Relaxed structures: Im-3m Na(110) on P-3m1 CaMg2Bi2(0001)

8 cells of Na(110) on 5 of CaMg2Bi2(0001), with [001] along [1-100]; the film is strained by +0.0% and −2.0% in the plane and +1.4% along its normal. The learned potential PET-MAD placed the film on the substrate, for up to three pairs of terminations. DFT then relaxed up to 6 Å on each side of the interface, with the rest of the substrate held and the rest of the film rigid, and the same atoms of each slab alone.

The interface (Bi30Ca15Mg30Na32), relaxed in r2SCAN+rVV10:
107
Lattice="0 8.1997 0 -11.8353 -4.0998 0 0 0 44.8" pbc="T T F"
Mg -9.469 -2.73 6.543
Mg -7.102 1.37 6.543
Mg -2.368 1.37 6.543
Mg -4.735 5.47 6.543
Mg -0.001 5.47 6.543
Bi -7.1 -1.364 7.162
Bi -9.467 2.736 7.162
Bi -4.733 2.736 7.162
Bi 0.001 2.736 7.162
Bi -2.366 6.836 7.162
Ca -11.83 -4.098 9.131
Ca -9.463 0.002 9.131
Ca -4.729 0.002 9.131
Ca -7.096 4.101 9.131
Ca -2.362 4.101 9.131
Bi -9.468 -2.733 10.991
Bi -7.101 1.367 10.991
Bi -2.367 1.367 10.991
Bi -4.734 5.467 10.991
Bi 0 5.466 10.991
Mg -7.101 -1.367 11.984
Mg -9.468 2.733 11.984
Mg -4.734 2.733 11.984
Mg 0 2.733 11.984
Mg -2.367 6.833 11.984
Mg -9.468 -2.733 13.953
Mg -7.101 1.367 13.953
Mg -2.367 1.367 13.953
Mg -4.734 5.467 13.953
Mg 0 5.466 13.953
Bi -7.101 -1.367 14.946
Bi -9.468 2.733 14.946
Bi -4.734 2.733 14.946
Bi 0 2.733 14.946
Bi -2.367 6.833 14.946
Ca -9.468 0 16.794
Ca -4.734 0 16.794
Ca 0 0 16.794
Ca -7.101 4.1 16.794
Ca -2.367 4.1 16.794
Bi -9.468 -2.733 18.641
Bi -7.101 1.367 18.641
Bi -2.367 1.367 18.641
Bi -4.734 5.467 18.641
Bi 0 5.466 18.641
Mg -7.101 -1.367 19.634
Mg -9.468 2.733 19.634
Mg -4.734 2.733 19.634
Mg 0 2.733 19.634
Mg -2.367 6.833 19.634
Mg -9.468 -2.733 21.603
Mg -7.101 1.367 21.603
Mg -2.367 1.367 21.603
Mg -4.734 5.467 21.603
Mg 0 5.466 21.603
Bi -11.826 -1.361 22.584
Bi -7.116 -1.375 22.589
Bi -9.457 2.722 22.583
Bi -4.742 2.742 22.586
Bi -2.367 6.827 22.688
Ca -11.693 -4.04 24.399
Ca -4.878 0.071 24.398
Ca -2.357 3.933 24.418
Ca -9.486 0.014 24.473
Ca -7.12 4.103 24.459
Mg -2.36 6.821 26.076
Bi -9.493 -2.73 26.304
Bi -7.13 1.377 26.3
Bi -2.353 1.383 26.43
Bi -4.785 5.433 26.401
Bi -11.752 1.398 26.459
Mg -7.199 -1.336 27.27
Mg -11.805 -1.357 27.421
Mg -4.777 2.654 27.353
Mg -9.314 2.838 27.506
Na -4.441 -0.429 28.814
Na -2.41 4.992 28.791
Na -0.339 7.947 28.843
Na -9.32 -2.394 29.603
Na -7.318 1.158 29.615
Na -5.992 4.567 29.568
Na -10.902 0.747 29.715
Na -2.526 2.029 29.806
Na -11.803 -1.992 32.238
Na -8.7 3.801 32.248
Na -6.037 -1.785 32.335
Na -2.914 -0.172 32.37
Na -5.519 2.142 32.368
Na -2.881 4.381 32.391
Na -11.807 2.301 32.519
Na -8.882 0.036 32.602
Na -11.726 -4.02 35.426
Na -8.767 -1.97 35.426
Na -11.726 0.08 35.426
Na -5.809 0.08 35.426
Na -8.767 2.13 35.426
Na -2.85 2.13 35.426
Na -5.809 4.18 35.426
Na -2.85 6.229 35.426
Na -11.726 -1.966 38.422
Na -5.808 -1.966 38.422
Na -8.767 0.084 38.422
Na -2.849 0.084 38.422
Na -11.726 2.134 38.422
Na -5.808 2.134 38.422
Na -8.767 4.184 38.422
Na -2.849 4.184 38.422

The strained slab of Im-3m Na(110) alone (Na32), relaxed in r2SCAN+rVV10:
32
Lattice="0 8.1997 0 -11.8353 -4.0998 0 0 0 22.4" pbc="T T F"
Na -11.71 -4.024 6.704
Na -8.751 -1.974 6.704
Na -11.71 0.076 6.704
Na -5.792 0.076 6.704
Na -8.751 2.126 6.704
Na -2.834 2.126 6.704
Na -5.792 4.175 6.704
Na -2.834 6.225 6.704
Na -11.71 -1.974 9.703
Na -5.792 -1.974 9.703
Na -8.751 0.076 9.703
Na -2.834 0.076 9.703
Na -11.71 2.126 9.703
Na -5.792 2.126 9.703
Na -8.751 4.175 9.703
Na -2.834 4.175 9.703
Na -11.709 -4.03 12.699
Na -8.75 -1.98 12.699
Na -11.709 0.07 12.699
Na -5.791 0.07 12.699
Na -8.75 2.12 12.699
Na -2.833 2.12 12.699
Na -5.791 4.17 12.699
Na -2.833 6.22 12.699
Na -11.709 -1.976 15.696
Na -5.791 -1.976 15.696
Na -8.75 0.074 15.696
Na -2.832 0.074 15.696
Na -11.709 2.124 15.696
Na -5.791 2.124 15.696
Na -8.75 4.174 15.696
Na -2.832 4.174 15.696
